Relaxed point defects in CaMg3O4 (R-3m)

Each is one defect in a periodic cell, named by the atoms that it adds and removes. Nearby atoms may have rearranged, and its site needn't be the most stable one. Unless it was free, the lattice is the bulk crystal's, which may come from another functional.

One interstitial Cu atom (Ca18CuMg54O72, charge +1), relaxed in r2SCAN:
145
Lattice="-4.6162 -7.9955 0 4.6162 -7.9955 0 1.5387 0.8884 20.2187" pbc="T T T"
Ca 1.536 -9.761 1.191
Ca -0.012 -12.433 1.424
Ca -1.544 -9.77 1.43
Ca -3.085 -7.102 1.447
Ca -0.004 -7.093 1.426
Ca 3.075 -7.077 1.408
Ca -1.537 -4.44 1.427
Ca 1.54 -4.431 1.41
Ca 0.01 -1.777 1.416
O 3.148 -8.812 2.829
O -0.013 -14.196 2.933
O -1.57 -11.556 2.94
O 1.525 -11.604 2.886
O -3.076 -8.888 2.934
O -0.033 -8.856 2.904
O -1.536 -6.21 2.937
O 1.53 -6.162 2.929
O 0.041 -3.574 2.932
Cu 1.646 -9.755 3.61
Mg 1.525 -13.346 4.118
Mg -1.566 -7.984 4.121
Mg 4.618 -7.983 4.105
Mg -0.006 -5.338 4.123
Mg 3.08 -5.321 4.123
Mg 1.551 -2.656 4.124
Mg -0.263 -10.8 4.234
Mg 1.502 -7.63 4.223
Mg -1.206 -2.891 4.262
O -0.03 -12.457 5.341
O -1.577 -9.776 5.342
O -3.093 -7.108 5.317
O -0.025 -7.073 5.344
O 3.066 -7.086 5.333
O -1.524 -4.482 5.35
O 1.528 -4.441 5.343
O 0.019 -1.786 5.339
O 1.484 -9.797 5.512
Mg -0.009 -14.221 6.545
Mg -3.091 -8.88 6.545
Mg -1.554 -6.224 6.549
Mg -1.574 -11.567 6.605
Mg 1.52 -11.566 6.576
Mg -0.026 -8.882 6.575
Mg 3.062 -8.889 6.56
Mg 1.529 -6.188 6.61
Mg 0.029 -3.579 6.626
O 1.527 -13.33 7.721
O -0.031 -10.675 7.747
O 3.081 -10.675 7.736
O -1.552 -7.996 7.72
O 1.525 -7.983 7.736
O 4.602 -7.999 7.715
O -0.006 -5.332 7.747
O 3.063 -5.333 7.74
O 1.529 -2.671 7.743
Mg -0.012 -12.443 8.948
Mg -1.551 -9.775 8.948
Mg 1.526 -9.776 8.941
Mg -3.089 -7.109 8.935
Mg -0.012 -7.108 8.948
Mg 3.068 -7.112 8.944
Mg -1.551 -4.446 8.949
Mg -0.011 -1.776 8.945
Mg 1.53 -4.446 8.978
O 1.528 -11.553 10.114
O -0.012 -8.884 10.114
O 3.068 -8.885 10.112
O -1.551 -6.221 10.113
O 1.529 -6.22 10.123
O 4.606 -6.222 10.111
O -0.01 -3.556 10.122
O 3.064 -3.558 10.125
O 1.528 -0.888 10.111
Mg 1.528 -13.329 11.317
Mg -0.011 -10.662 11.317
Mg 3.067 -10.662 11.317
Mg -1.551 -7.996 11.316
Mg 1.528 -7.997 11.317
Mg 4.607 -7.996 11.316
Mg -0.013 -5.332 11.323
Mg 3.068 -5.334 11.323
Mg 1.527 -2.665 11.323
O -0.009 -12.439 12.498
O -1.55 -9.771 12.497
O 1.529 -9.772 12.495
O -3.088 -7.107 12.496
O -0.011 -7.107 12.497
O 3.069 -7.108 12.497
O -1.55 -4.443 12.497
O 1.528 -4.443 12.501
O -0.011 -1.775 12.497
Mg 1.529 -11.549 13.687
Mg -0.01 -8.882 13.687
Mg 3.068 -8.883 13.688
Mg -1.55 -6.219 13.688
Mg 1.528 -6.219 13.69
Mg 4.608 -6.219 13.69
Mg -0.011 -3.553 13.689
Mg 3.067 -3.553 13.69
Mg 1.529 -0.887 13.689
O 1.532 -13.326 14.88
O -0.007 -10.658 14.877
O 3.069 -10.66 14.88
O -1.548 -7.992 14.879
O 1.53 -7.994 14.88
O 4.608 -7.994 14.881
O -0.011 -5.33 14.88
O 3.069 -5.33 14.878
O 1.529 -2.663 14.878
Mg -0.007 -12.435 16.059
Mg -1.547 -9.768 16.06
Mg 1.529 -9.771 16.056
Mg -3.081 -7.102 16.062
Mg -0.012 -7.102 16.062
Mg 3.07 -7.102 16.057
Mg -1.547 -4.445 16.062
Mg 1.529 -4.44 16.06
Mg -0.006 -1.776 16.058
O 1.53 -11.55 17.247
O -0.011 -8.879 17.247
O 1.529 -6.209 17.249
O 4.613 -6.21 17.249
O 3.072 -3.549 17.24
O 3.071 -8.881 17.252
O -1.544 -6.216 17.262
O -0.002 -3.556 17.251
O 1.54 -0.886 17.25
Ca 1.536 -13.319 18.72
Ca -0.01 -10.655 18.698
Ca 3.072 -10.673 18.68
Ca -1.542 -7.988 18.723
Ca 1.518 -7.979 18.678
Ca 4.626 -7.981 18.679
Ca -0.006 -5.325 18.726
Ca 3.071 -5.313 18.698
Ca 1.542 -2.663 18.702
O -0.005 -12.421 20.183
O 3.073 -12.428 20.207
O -1.537 -9.767 20.192
O 1.519 -9.774 20.154
O 0 -7.103 20.209
O 3.071 -7.077 20.15
O 6.149 -7.101 20.198
O 1.538 -4.434 20.198
O 0.013 -1.783 20.155

One interstitial Cu atom (Ca18CuMg54O72, charge +3, atomic moments summing to 1.8 μB), loosely relaxed in r2SCAN:
145
Lattice="-4.6162 -7.9955 0 4.6162 -7.9955 0 1.5387 0.8884 20.2187" pbc="T T T"
O -1.527 -8.021 0.002
O -0.009 -0.025 0.003
Ca 1.539 -9.813 1.059
Ca -0.017 -12.458 1.41
Ca -1.563 -9.808 1.41
Ca -3.076 -7.118 1.444
Ca -0.003 -7.127 1.436
Ca 3.082 -7.128 1.436
Ca -1.521 -4.461 1.411
Ca 1.54 -4.474 1.423
Ca 0.028 -1.813 1.409
O 1.538 -11.51 2.839
O -0.004 -14.212 2.944
O -1.576 -11.581 2.942
O -3.076 -8.894 2.941
O -1.534 -6.216 2.944
O 0.039 -3.586 2.942
O -0.08 -8.941 2.967
O 3.164 -8.943 2.965
O 1.539 -6.227 2.957
Cu 1.545 -9.71 3.502
Mg 1.539 -13.348 4.139
Mg -0.01 -5.33 4.132
Mg 3.089 -5.33 4.132
Mg 1.541 -2.659 4.128
Mg -1.587 -7.976 4.153
Mg 4.664 -7.976 4.154
Mg -0.335 -10.82 4.251
Mg -1.199 -2.827 4.253
Mg 1.536 -7.607 4.351
O 0 -12.429 5.336
O -3.078 -7.092 5.337
O -1.539 -4.434 5.337
O -1.577 -9.766 5.358
O 1.537 -9.648 5.394
O -0.034 -7.051 5.367
O 3.109 -7.052 5.367
O 1.538 -4.434 5.351
O 0.039 -1.771 5.359
Mg 0.009 -14.196 6.567
Mg 1.538 -11.552 6.574
Mg -1.574 -11.549 6.626
Mg -3.078 -8.871 6.57
Mg -0.03 -8.845 6.588
Mg 3.106 -8.844 6.589
Mg -1.548 -6.201 6.566
Mg 1.538 -6.145 6.648
Mg 0.035 -3.553 6.628
O 1.538 -13.309 7.728
O 0.002 -10.642 7.717
O 3.074 -10.642 7.718
O -1.544 -7.979 7.735
O 1.538 -7.962 7.736
O 4.62 -7.979 7.736
O -0.003 -5.306 7.757
O 3.08 -5.306 7.757
O 1.538 -2.655 7.76
Mg 1.537 -9.758 8.943
Mg -3.079 -7.097 8.948
Mg 0.005 -12.427 8.956
Mg -1.542 -9.756 8.958
Mg -0.007 -7.094 8.959
Mg 3.083 -7.093 8.96
Mg -1.545 -4.432 8.955
Mg 1.539 -4.424 8.993
Mg 0.001 -1.76 8.959
O 0.001 -14.205 10.122
O -1.535 -11.537 10.127
O 1.537 -11.539 10.114
O -3.079 -8.874 10.124
O -0.002 -8.875 10.117
O 3.076 -8.875 10.117
O -1.542 -6.21 10.121
O 1.538 -6.209 10.128
O -0.005 -3.541 10.126
Mg 1.537 -13.323 11.323
Mg 0.001 -10.656 11.322
Mg 3.074 -10.656 11.321
Mg -1.542 -7.99 11.323
Mg 1.537 -7.993 11.321
Mg 4.617 -7.99 11.324
Mg -0.006 -5.327 11.328
Mg 3.082 -5.326 11.33
Mg 1.538 -2.655 11.331
O 0.001 -12.437 12.497
O -1.539 -9.769 12.498
O 1.538 -9.771 12.495
O -3.078 -7.106 12.498
O -0.002 -7.107 12.496
O 3.077 -7.107 12.496
O -1.541 -4.441 12.496
O 1.537 -4.441 12.497
O -0.002 -1.774 12.498
Mg 1.539 -11.554 13.69
Mg -0.001 -8.886 13.69
Mg 3.076 -8.887 13.691
Mg -1.541 -6.223 13.69
Mg 1.536 -6.224 13.69
Mg 4.618 -6.223 13.692
Mg -0.004 -3.557 13.691
Mg 3.078 -3.557 13.692
Mg 1.538 -0.889 13.692
O 1.541 -13.334 14.873
O 0.001 -10.666 14.87
O 3.077 -10.667 14.875
O -1.539 -7.999 14.873
O 1.537 -8.002 14.874
O 4.616 -8.001 14.876
O -0.003 -5.339 14.871
O 3.077 -5.339 14.868
O 1.537 -2.671 14.869
Mg 0.001 -12.449 16.057
Mg -1.539 -9.78 16.057
Mg 1.533 -9.784 16.052
Mg -3.071 -7.112 16.06
Mg -0.008 -7.113 16.06
Mg 3.077 -7.111 16.054
Mg -1.54 -4.461 16.059
Mg 1.537 -4.453 16.056
Mg 0.004 -1.788 16.053
O 1.533 -11.573 17.238
O -0.01 -8.9 17.242
O 3.078 -8.896 17.245
O 1.535 -6.223 17.241
O 4.621 -6.222 17.242
O 0.007 -3.578 17.238
O 3.078 -3.571 17.23
O 1.55 -0.905 17.242
O -1.538 -6.234 17.263
Ca 3.078 -10.705 18.645
Ca 1.542 -13.341 18.726
Ca -0.01 -10.688 18.688
Ca -1.538 -8.01 18.724
Ca 1.514 -7.993 18.652
Ca 4.642 -7.993 18.652
Ca -0.002 -5.346 18.726
Ca 3.078 -5.337 18.698
Ca 1.55 -2.692 18.689
O 1.509 -9.803 20.129
O 0.032 -1.807 20.13
O 3.078 -7.097 20.158
O 1.543 -4.472 20.211
O 4.614 -4.473 20.211
O -1.538 -4.444 20.211
O 3.079 -1.81 20.195

One interstitial Cu atom (Ca18CuMg54O72, charge +2, atomic moments summing to 0.9 μB), loosely relaxed in r2SCAN:
145
Lattice="-4.6162 -7.9955 0 4.6162 -7.9955 0 1.5387 0.8884 20.2187" pbc="T T T"
O 1.539 -13.305 0.004
O -1.531 -7.986 0.002
Ca 1.526 -9.739 1.16
Ca -0.003 -12.421 1.418
Ca -1.533 -9.755 1.433
Ca -3.082 -7.097 1.438
Ca -0.003 -7.081 1.419
Ca 3.079 -7.056 1.385
Ca -1.528 -4.432 1.416
Ca 1.553 -4.419 1.403
Ca 0.019 -1.773 1.398
O 3.09 -8.828 2.805
O -0.006 -14.196 2.94
O -1.551 -11.543 2.941
O -3.078 -8.879 2.942
O -1.543 -6.203 2.944
O 1.532 -6.148 2.923
O 0.053 -3.576 2.928
O 1.553 -11.538 2.964
O 0.042 -8.854 2.962
Cu 1.739 -9.771 3.629
Mg -1.575 -7.977 4.138
Mg 4.634 -7.978 4.124
Mg -0.007 -5.348 4.122
Mg 3.08 -5.318 4.119
Mg 1.562 -2.652 4.12
Mg 1.527 -13.365 4.151
Mg -0.277 -10.795 4.244
Mg 1.464 -7.587 4.211
Mg -1.137 -2.956 4.293
O -0.034 -12.464 5.337
O -1.586 -9.773 5.342
O -3.101 -7.112 5.324
O -0.039 -7.076 5.348
O 3.052 -7.111 5.312
O 1.52 -4.444 5.336
O 0.01 -1.781 5.334
O 1.415 -9.849 5.445
O -1.526 -4.505 5.365
Mg -0.019 -14.227 6.561
Mg -1.584 -11.574 6.618
Mg 1.508 -11.601 6.601
Mg -3.095 -8.885 6.564
Mg -0.065 -8.883 6.593
Mg 3.083 -8.882 6.578
Mg -1.557 -6.232 6.573
Mg 1.521 -6.192 6.622
Mg 0.033 -3.593 6.655
O 1.52 -13.34 7.721
O -0.033 -10.678 7.731
O 3.065 -10.672 7.706
O -1.562 -8 7.721
O 1.521 -8.011 7.699
O 4.597 -8.003 7.71
O 3.057 -5.343 7.732
O 1.524 -2.674 7.741
O -0.008 -5.342 7.75
Mg 1.521 -9.782 8.949
Mg -0.017 -12.449 8.963
Mg -1.558 -9.779 8.964
Mg -3.094 -7.113 8.951
Mg -0.021 -7.114 8.963
Mg 3.071 -7.115 8.957
Mg -1.556 -4.455 8.965
Mg 1.529 -4.452 8.994
Mg -0.011 -1.777 8.961
O 1.527 -11.555 10.104
O -0.013 -8.888 10.103
O 3.063 -8.889 10.099
O -1.555 -6.225 10.11
O 1.527 -6.231 10.11
O 4.603 -6.226 10.108
O -0.016 -3.557 10.111
O 3.063 -3.561 10.117
O 1.524 -0.891 10.108
Mg 1.526 -13.331 11.325
Mg -0.011 -10.664 11.324
Mg 3.064 -10.663 11.323
Mg -1.553 -7.998 11.324
Mg 1.527 -8.001 11.322
Mg 4.606 -7.998 11.325
Mg -0.016 -5.337 11.329
Mg 3.069 -5.337 11.33
Mg 1.526 -2.665 11.329
O -0.01 -12.44 12.492
O -1.55 -9.773 12.491
O 1.528 -9.774 12.49
O -3.089 -7.109 12.493
O -0.011 -7.109 12.492
O 3.067 -7.11 12.492
O -1.55 -4.443 12.492
O 1.526 -4.445 12.492
O -0.012 -1.777 12.491
Mg 1.529 -11.55 13.687
Mg -0.011 -8.883 13.686
Mg 3.067 -8.884 13.687
Mg -1.55 -6.219 13.687
Mg 1.528 -6.219 13.688
Mg 4.608 -6.219 13.689
Mg -0.011 -3.554 13.688
Mg 3.068 -3.553 13.688
Mg 1.529 -0.887 13.689
O 1.532 -13.325 14.877
O -0.008 -10.658 14.873
O 3.07 -10.659 14.877
O -1.548 -7.991 14.876
O 1.53 -7.993 14.877
O 4.608 -7.993 14.878
O -0.011 -5.329 14.876
O 3.069 -5.328 14.875
O 1.529 -2.663 14.875
Mg 1.528 -9.77 16.044
Mg 3.07 -7.099 16.045
Mg -0.004 -1.775 16.047
Mg -0.005 -12.432 16.052
Mg -1.546 -9.765 16.053
Mg -3.079 -7.099 16.053
Mg -0.013 -7.099 16.052
Mg -1.546 -4.444 16.053
Mg 1.529 -4.437 16.054
O 1.532 -11.545 17.247
O -0.01 -8.875 17.245
O 3.072 -8.878 17.25
O 1.531 -6.205 17.249
O 4.614 -6.205 17.248
O 3.073 -3.543 17.24
O 1.541 -0.882 17.25
O -1.541 -6.211 17.265
O 0 -3.552 17.253
Ca 1.537 -13.311 18.703
Ca 3.073 -10.666 18.661
Ca -0.01 -10.648 18.684
Ca -1.538 -7.985 18.708
Ca 1.518 -7.975 18.656
Ca 4.626 -7.975 18.654
Ca 0 -5.318 18.713
Ca 3.074 -5.301 18.681
Ca 1.547 -2.657 18.688
O 1.533 -15.092 20.202
O 0.01 -12.41 20.195
O -1.528 -9.753 20.205
O 1.521 -9.769 20.167
O 3.073 -7.065 20.152
O 1.541 -4.424 20.212
O 0.011 -1.774 20.167
